Relaxed point defects in In5Te3P3 (P2221)

Each is one defect in a periodic cell, named by the atoms that it adds and removes. Nearby atoms may have rearranged, and its site needn't be the most stable one. Unless it was free, the lattice is the bulk crystal's, which may come from another functional.

In in place of one Te atom (In41P24Te23, charge -3), relaxed in r2SCAN+rVV10:
88
Lattice="0 12.0641 0 0 6.032 -11.9921 -18.1745 0 0" pbc="T T T"
In -10.531 15.022 -11.968
In -16.285 9.275 -11.677
In -13.849 11.636 -11.625
Te -0.047 7.265 -10.731
Te -0.123 13.361 -10.653
Te -2.987 16.746 -10.667
Te -2.971 10.676 -10.634
P -12.029 13.492 -10.592
P -12.028 7.595 -10.466
P -6.224 7.554 -10.501
P -9.117 10.558 -10.502
P -6.217 13.548 -10.503
P -9.087 16.583 -10.503
Te -15.114 16.797 -10.319
In -16.09 11.397 -9.556
In -13.857 9.411 -9.48
In -10.551 6.08 -9.053
In -13.265 15.089 -9.075
In -4.787 6.039 -9.016
In -1.332 8.914 -9.03
In -7.688 9.059 -9.015
In -4.777 12.05 -9.008
In -10.616 12.061 -9.007
In -7.67 15.065 -9.019
In -1.399 15.094 -8.932
Te -15.143 7.35 -7.699
Te -18.059 4.863 -7.608
P -12.045 10.461 -7.61
P -11.917 4.538 -7.501
P -6.215 4.509 -7.528
P -9.085 7.538 -7.511
P -6.208 10.539 -7.514
P -9.088 13.539 -7.531
Te -15.085 13.585 -7.528
Te -0.09 10.778 -7.387
Te -2.978 7.313 -7.3
Te -2.991 13.376 -7.295
In -10.56 9.087 -6.062
In -4.797 3.017 -5.994
In -13.387 6.046 -6.014
In -7.657 6.025 -6.028
In -16.636 8.964 -5.981
In -4.78 9.026 -6.015
In -13.287 11.994 -6.03
In -7.658 12.049 -6.016
In -10.488 15.07 -6.024
In -16.756 3.175 -5.875
Te -2.981 4.616 -4.62
Te -0.052 7.201 -4.579
Te -3.006 10.677 -4.625
Te -0.019 13.309 -4.558
P -9.078 4.527 -4.515
P -11.927 7.545 -4.52
P -6.214 7.526 -4.513
P -9.071 10.536 -4.52
P -11.91 13.555 -4.522
P -6.228 13.563 -4.507
Te -15.148 10.751 -4.337
Te -15.103 4.749 -4.204
In -13.307 2.977 -2.955
In -7.673 3.009 -3.009
In -10.573 5.985 -2.981
In -4.778 6.026 -3.013
In -13.365 9.027 -2.988
In -7.667 9.026 -3.007
In -1.35 8.982 -2.974
In -10.48 12.056 -3.008
In -4.797 12.069 -2.987
In -1.309 3.003 -2.881
Te -15.154 1.314 -1.705
Te -15.153 7.4 -1.669
P -9.082 1.515 -1.488
P -6.213 4.512 -1.52
P -9.084 7.51 -1.517
P -11.898 10.531 -1.518
P -6.222 10.536 -1.506
Te -0.005 10.871 -1.532
P -12.023 4.566 -1.446
Te -18.072 4.773 -1.437
Te -2.988 1.298 -1.291
Te -2.985 7.316 -1.301
In -13.308 0.032 -0.051
In -16.642 9.11 -0.054
In -10.596 3.013 -0.009
In -4.782 3.013 -0.013
In -7.674 6.004 -0.006
In -4.783 9.03 -0.005
In -7.657 12.053 -0.004

In in place of one Te atom (In41P24Te23, charge +2, atomic moments summing to 0.6 μB), relaxed in r2SCAN+rVV10:
88
Lattice="0 12.0641 0 0 6.032 -11.9921 -18.1745 0 0" pbc="T T T"
In -7.661 6.058 -11.986
In -16.666 15.031 -11.963
In -16.664 8.793 -11.931
Te -2.95 10.685 -10.654
Te -3.058 16.797 -10.637
In -0.029 6.614 -10.503
P -11.958 7.566 -10.505
P -6.218 7.57 -10.488
P -9.091 10.577 -10.498
Te 0.001 13.28 -10.486
P -11.955 13.579 -10.521
P -6.218 13.583 -10.475
P -9.086 16.603 -10.493
Te -15.115 16.789 -10.362
Te -15.213 10.68 -10.341
In -10.514 6.057 -9.004
In -1.507 8.814 -9.038
In -13.375 9.075 -8.996
In -7.664 9.073 -8.994
In -10.528 12.078 -9
In -4.766 12.065 -8.999
In -1.507 15.045 -9.026
In -13.327 15.089 -8.993
In -7.671 15.088 -8.989
In -4.848 6.067 -8.936
Te -0.063 5.012 -7.759
Te -15.188 13.397 -7.781
Te -15.196 7.392 -7.677
Te -18.157 10.649 -7.653
P -11.94 4.543 -7.492
P -6.239 4.516 -7.473
P -9.082 7.556 -7.495
P -11.968 10.578 -7.489
P -6.214 10.579 -7.499
P -9.091 13.576 -7.498
Te -2.981 13.385 -7.282
Te -3.051 7.32 -7.201
In -16.679 3.163 -6.21
In -10.495 3.033 -6
In -4.787 3.031 -5.975
In -13.378 6.045 -6.007
In -7.652 6.056 -5.98
In -10.514 9.071 -6.007
In -4.813 9.096 -5.966
In -13.411 12.1 -6.014
In -7.645 12.088 -5.997
In -16.782 9.004 -5.931
Te -18.168 13.392 -4.781
Te -2.969 4.706 -4.656
Te -2.956 10.763 -4.647
P -9.086 4.546 -4.492
P -11.959 7.561 -4.517
P -6.217 7.569 -4.471
P -9.086 10.579 -4.512
P -11.96 13.596 -4.528
P -6.213 13.59 -4.478
Te -15.218 4.733 -4.354
Te -0.011 7.315 -4.262
Te -15.206 10.743 -4.332
In -1.377 2.978 -3.054
In -7.66 3.038 -2.992
In -13.373 3.053 -3.037
In -10.526 6.053 -3.007
In -4.766 6.071 -2.982
In -13.384 9.067 -3.019
In -7.684 9.066 -3
In -10.517 12.086 -3.021
In -4.788 12.076 -2.988
In -1.487 9.158 -2.824
Te -15.132 1.276 -1.796
Te -15.186 7.347 -1.719
P -9.091 1.524 -1.504
P -11.962 4.537 -1.512
P -6.205 4.545 -1.508
P -9.084 7.542 -1.502
P -11.926 10.545 -1.525
P -6.237 10.579 -1.511
Te -2.967 1.356 -1.317
Te -18.165 4.612 -1.325
Te -18.111 10.991 -1.277
Te -2.983 7.363 -1.218
In -13.323 12.091 -0.065
In -10.515 3.037 -0.009
In -4.793 3.043 -0.003
In -13.398 6.024 -0.009
In -7.649 6.045 0.001
In -10.499 9.054 -0.008
In -4.85 9.061 -0.015

In in place of one Te atom (In41P24Te23, charge -2, atomic moments summing to 0.6 μB), relaxed in r2SCAN+rVV10:
88
Lattice="0 12.0641 0 0 6.032 -11.9921 -18.1745 0 0" pbc="T T T"
In -10.492 15.046 -11.99
In -16.369 9.052 -11.499
In -13.638 11.78 -11.527
Te -0.166 7.161 -10.678
Te -0.212 13.424 -10.714
Te -3.025 16.746 -10.666
Te -2.97 10.684 -10.636
P -11.998 7.553 -10.513
P -6.224 7.558 -10.497
P -9.124 10.554 -10.505
P -6.228 13.545 -10.496
P -11.944 13.565 -10.52
P -9.071 16.589 -10.5
Te -15.123 16.803 -10.321
In -16.196 11.538 -9.795
In -13.793 9.37 -9.651
In -4.8 6.049 -8.996
In -10.542 6.067 -9.045
In -1.382 8.912 -9.009
In -7.69 9.061 -9.017
In -10.58 12.052 -8.967
In -4.771 12.063 -9.001
In -13.296 15.103 -9.038
In -7.664 15.065 -9.001
In -1.419 15.146 -8.917
Te -15.109 7.447 -7.731
P -12.093 10.452 -7.658
Te -18.018 4.881 -7.616
Te -15.105 13.507 -7.569
P -11.923 4.542 -7.495
P -6.209 4.508 -7.504
P -9.092 7.538 -7.515
P -6.206 10.543 -7.518
Te -18.164 10.782 -7.489
P -9.083 13.55 -7.5
Te -2.985 7.306 -7.263
Te -2.97 13.386 -7.295
In -10.597 9.078 -6.09
In -4.769 3.025 -5.975
In -7.677 6.02 -6.021
In -13.401 6.06 -6.041
In -16.63 8.978 -5.964
In -4.798 9.028 -6.006
In -13.304 11.96 -6.02
In -7.647 12.047 -6.01
In -10.51 15.067 -6.002
In -16.778 3.129 -5.914
Te -2.946 4.624 -4.589
Te -3.001 10.683 -4.649
Te -0.035 13.305 -4.55
P -9.095 4.526 -4.499
Te -0.01 7.213 -4.521
P -11.943 7.536 -4.528
P -6.235 7.525 -4.516
P -9.1 10.534 -4.55
P -11.953 13.561 -4.514
P -6.217 13.567 -4.509
Te -15.13 4.739 -4.262
Te -15.16 10.752 -4.287
In -7.667 3.008 -3.015
In -10.582 5.997 -2.976
In -4.796 6.026 -3.025
In -13.377 8.993 -2.985
In -7.686 9.037 -3.025
In -1.377 9.003 -2.974
In -10.495 12.057 -3.029
In -4.785 12.079 -2.996
In -13.345 3.006 -2.946
In -1.273 3.014 -2.836
Te -15.162 1.341 -1.643
Te -15.105 7.339 -1.584
Te -18.14 10.884 -1.578
P -9.076 1.5 -1.511
P -6.213 4.508 -1.519
P -9.078 7.508 -1.52
P -11.892 10.505 -1.541
P -6.224 10.539 -1.527
P -12.029 4.572 -1.426
Te -2.985 1.299 -1.29
Te -17.934 4.689 -1.331
Te -3.01 7.329 -1.319
In -16.644 9.124 -0.07
In -13.294 12.046 -0.072
In -10.568 3.001 -0.034
In -4.782 3.012 -0.01
In -7.672 5.997 -0.004
In -4.813 9.028 -0.005
In -7.645 12.057 -0.011
